Relaxed structures: In0.75Al0.25As/In0.1875Al0.0625Ga0.75Sb on In0.75Al0.25As(110)

Each layer is strained to the substrate's lattice, and an alloy is one quasirandom cell.

Bulk In0.1875Al0.0625Ga0.75Sb, strained in its (110) plane (1 Al, 12 Ga, 3 In and 16 Sb atoms), relaxed in r2SCAN+rVV10:
32
Lattice="8.4584 0 0 0 11.962 0 0 0 8.9642" pbc="T T T"
In 0.008 0.036 1.136
Sb 2.188 4.357 1.114
In 0.027 6.048 1.131
Al 4.204 6.018 1.134
Sb 2.184 10.339 1.126
Sb 6.267 10.36 1.12
Ga 4.212 11.949 1.143
Sb 6.27 4.448 1.229
Sb 4.225 1.438 3.376
Ga 2.146 3.013 3.394
Ga 6.309 3.006 3.407
Sb 4.209 7.453 3.378
Ga 2.144 9.013 3.392
Ga 6.307 9.002 3.394
Sb 0 1.542 3.463
Sb 0.012 7.552 3.452
Sb 6.333 4.566 5.51
Ga 4.216 0.014 5.593
Sb 2.137 4.479 5.602
Ga 0.028 6.031 5.583
Ga 4.21 6.042 5.584
Sb 2.132 10.443 5.591
Sb 6.327 10.464 5.601
Ga 0.013 11.956 5.583
Sb 0.082 1.466 7.738
Sb 8.456 7.524 7.746
Sb 4.158 1.361 7.845
Ga 2.156 3.004 7.805
In 6.314 3.044 7.816
Sb 4.23 7.425 7.822
Ga 2.146 8.996 7.808
Ga 6.309 9.002 7.809

A superlattice of the two layers (10 Al, 32 As, 24 Ga, 30 In and 32 Sb atoms), relaxed in r2SCAN:
128
Lattice="8.4584 0 0 0 11.962 0 0 0 34.8259" pbc="T T T"
As 2.115 4.357 0.946
As 2.115 10.295 1.032
As 6.34 10.331 0.972
As 6.338 4.434 1.121
In 0.02 5.922 1.116
In 4.205 5.919 1.063
In 0.013 11.85 1.071
In 4.214 11.859 1.114
As 0.002 1.42 3.198
In 2.133 2.933 3.166
In 2.134 8.86 3.248
In 6.321 8.851 3.158
As 4.216 1.334 3.333
In 6.318 2.931 3.27
As 0.004 7.342 3.326
As 4.22 7.295 3.293
As 2.115 4.577 5.247
As 6.242 10.46 5.241
As 6.343 4.616 5.322
Al 0.018 5.935 5.33
Al 4.211 5.926 5.324
In 0.021 11.844 5.309
Al 4.215 11.854 5.332
As 2.221 10.385 5.405
As 4.233 1.343 7.315
In 2.139 2.932 7.313
As 0.105 7.423 7.3
As 4.128 7.39 7.314
In 6.329 8.858 7.321
As -0.001 1.436 7.395
In 6.322 2.938 7.353
Al 2.137 8.862 7.356
As 2.12 10.245 9.413
As 2.127 4.367 9.501
As 6.337 4.403 9.512
In 0.021 5.922 9.492
In 4.215 5.922 9.511
As 6.347 10.323 9.501
In 0.024 11.844 9.503
In 4.214 11.849 9.526
As 0.011 1.396 11.651
In 2.132 2.926 11.685
In 6.33 2.929 11.686
As 0.005 7.326 11.726
As 4.229 7.309 11.745
In 2.13 8.864 11.662
In 6.333 8.859 11.675
As 4.221 1.327 11.765
As 2.123 4.583 13.741
As 6.341 4.612 13.738
Al 0.018 5.929 13.745
As 6.241 10.466 13.746
Al 4.218 5.917 13.766
As 2.231 10.385 13.819
In 0.023 11.84 13.783
Al 4.219 11.852 13.778
As 0.097 7.481 15.664
Al 2.163 8.841 15.739
As 4.232 1.304 15.798
As 0.001 1.518 15.803
In 2.177 2.945 15.806
In 6.283 2.945 15.773
As 4.13 7.334 15.803
In 6.298 8.861 15.815
Ga 4.208 0.064 17.944
In 0.025 6.133 17.921
Sb 2.188 10.371 17.949
In 0.026 0.118 17.99
Al 4.205 6.125 17.958
Sb 2.202 4.469 18.141
Sb 6.258 4.517 18.064
Sb 6.272 10.45 18.12
Sb 4.221 1.511 20.211
Sb 4.216 7.546 20.229
Sb 0.002 1.617 20.336
Ga 6.307 3.094 20.266
Sb 0.011 7.624 20.283
Ga 2.142 9.108 20.257
Ga 2.148 3.09 20.371
Ga 6.314 9.086 20.365
Ga 4.216 0.099 22.446
Sb 6.327 4.642 22.382
Ga 0.025 6.109 22.43
Ga 4.211 6.133 22.44
Ga 0.013 0.08 22.466
Sb 2.14 4.57 22.543
Sb 2.13 10.525 22.467
Sb 6.328 10.554 22.543
Sb 0.082 1.556 24.62
Sb 8.452 7.599 24.609
Sb 4.159 1.442 24.708
Ga 2.159 3.086 24.729
In 6.311 3.135 24.702
Sb 4.231 7.51 24.69
Ga 2.142 9.075 24.687
Ga 6.311 9.082 24.732
In 0.006 0.123 26.98
Ga 4.207 0.062 26.969
Sb 2.19 4.445 26.989
In 0.027 6.134 26.971
Al 4.204 6.104 26.966
Sb 2.177 10.416 26.979
Sb 6.267 10.443 26.996
Sb 6.268 4.534 27.086
Sb 4.221 1.51 29.206
Sb 4.205 7.529 29.212
Sb 8.457 1.637 29.303
Ga 2.151 3.098 29.264
Ga 6.299 3.09 29.271
Sb 0.01 7.639 29.299
Ga 2.146 9.099 29.26
Ga 6.301 9.081 29.264
Ga 0.011 0.086 31.412
Ga 4.214 0.095 31.428
Sb 6.331 4.643 31.388
Ga 0.02 6.118 31.428
Ga 4.205 6.129 31.426
Sb 2.124 4.564 31.467
Sb 2.12 10.522 31.47
Sb 6.334 10.547 31.465
Sb 0.081 1.481 33.616
Sb 4.149 1.494 33.641
Sb 8.453 7.542 33.646
Sb 4.229 7.569 33.623
Ga 2.11 3.091 33.674
In 6.35 3.123 33.71
Ga 2.105 9.08 33.712
Ga 6.348 9.09 33.682
